Relaxed point defects in ThHf5N8 (P4332)

Each is one defect in a periodic cell, named by the atoms that it adds and removes. Nearby atoms may have rearranged, and its site needn't be the most stable one. Unless it was free, the lattice is the bulk crystal's, which may come from another functional.

One N vacancy (Hf40N63Th8), relaxed in r2SCAN:
111
Lattice="9.2376 9.2376 0 9.2376 0 9.2376 -18.4753 -18.4753 -18.4753" pbc="T T T"
Hf -13.851 -13.855 -18.468
Hf -16.03 -16.065 -16.265
Hf -11.534 -11.552 -16.15
N -12.769 -12.865 -15.063
Hf -12.742 -15.102 -14.993
N -14.919 -14.941 -14.952
Th -8.039 -10.32 -14.988
Hf -9.225 -13.843 -13.843
N -6.007 -8.042 -12.835
N -3.644 -5.92 -12.76
N -10.317 -12.553 -12.597
N -8.173 -10.245 -12.605
Th -3.481 -3.513 -12.642
Hf -11.505 -16.183 -11.54
Hf -6.918 -11.555 -11.526
Hf -8.081 -14.917 -10.503
N -10.295 -14.843 -10.46
Th -5.687 -8.077 -10.42
N -1.203 -1.223 -10.434
N -8.131 -12.752 -10.332
Hf -10.3 -12.623 -10.347
N -5.594 -10.471 -10.291
Hf -3.344 -10.435 -10.268
N -3.293 -3.384 -10.261
N -3.318 -8.167 -10.181
Hf -4.613 -4.614 -9.193
Hf 0.003 -0.035 -9.217
N -7.958 -14.915 -8.27
Hf -7.967 -12.709 -8.166
N -0.967 -3.392 -8.15
N -7.901 -10.487 -8.149
Hf -5.687 -10.472 -8.086
N -3.504 -10.345 -8.114
Th -1.109 -5.806 -8.052
N -5.808 -12.646 -8.021
N -5.655 -8.249 -8.016
Hf -3.457 -8.183 -7.995
N -3.522 -5.952 -7.976
N -1.192 -8.202 -7.84
Hf -6.905 -6.94 -6.918
Hf -2.305 -2.31 -6.934
Hf -5.727 -12.769 -5.859
N -5.687 -10.561 -5.851
N -3.537 -3.642 -5.866
N 1.25 -3.587 -5.937
N -3.415 -8.04 -5.801
Hf -3.568 -5.834 -5.793
N -1.302 -5.909 -5.663
Th 1.15 -1.195 -5.749
N -1.201 -10.323 -5.586
Hf -1.36 -8.115 -5.639
Hf 0.026 -4.663 -4.601
Hf 4.617 -0.021 -4.6
Hf 3.343 -5.807 -3.609
N 3.364 -3.57 -3.626
N 3.306 1.237 -3.553
N -1.096 -8.161 -3.5
Th -3.447 -3.451 -3.474
N 5.612 3.389 -3.547
Hf -1.149 -10.369 -3.378
N 1.211 -5.876 -3.381
N -1.04 -3.308 -3.374
N 1.082 -0.985 -3.356
Hf 1.013 -8.024 -3.271
N 5.861 -1.099 -3.283
Hf -2.301 -6.924 -2.309
Hf 2.309 -2.324 -2.294
N 3.403 -5.682 -1.306
N 1.098 -7.933 -1.201
N -1.049 -5.616 -1.236
Hf 1.242 -5.641 -1.186
Hf -1.046 -3.408 -1.171
Th 3.47 1.149 -1.165
N 8.045 8.014 -1.192
N 1.113 -3.519 -1.074
N 3.635 -1.252 -1.059
Hf 5.887 -1.146 -1.064
N 5.956 5.855 -1.065
N 5.875 1.07 -0.984
Hf 9.246 9.231 0.014
N 1.264 -5.686 1.011
Hf 1.217 -3.422 1.108
Hf 3.578 -1.264 1.14
N 1.329 -1.231 1.109
N 5.725 -1.1 1.108
N 8.256 5.846 1.083
N 3.405 -3.405 1.232
N 3.571 0.978 1.236
Hf 5.786 1.062 1.249
Th 8.102 3.446 1.15
N 8.013 1.045 1.33
N 5.692 3.295 1.254
N 10.48 5.768 3.321
Hf 3.448 -3.538 3.39
N 3.555 -1.319 3.395
N 5.847 1.214 3.407
N 3.519 -5.712 3.518
N 10.238 1.223 3.549
N 7.987 -1.081 3.647
Hf 8.007 1.13 3.555
N 7.934 3.383 3.564
Hf 4.641 0.01 4.612
N 12.627 5.687 5.618
N 8.159 1.09 5.718
Hf 12.632 3.472 5.693
Hf 10.319 1.245 5.76
N 10.455 3.414 5.821
Hf 8.097 -1.056 5.894
N 15.096 8.19 5.971
N 12.627 3.55 7.915
N 10.305 1.328 8.011
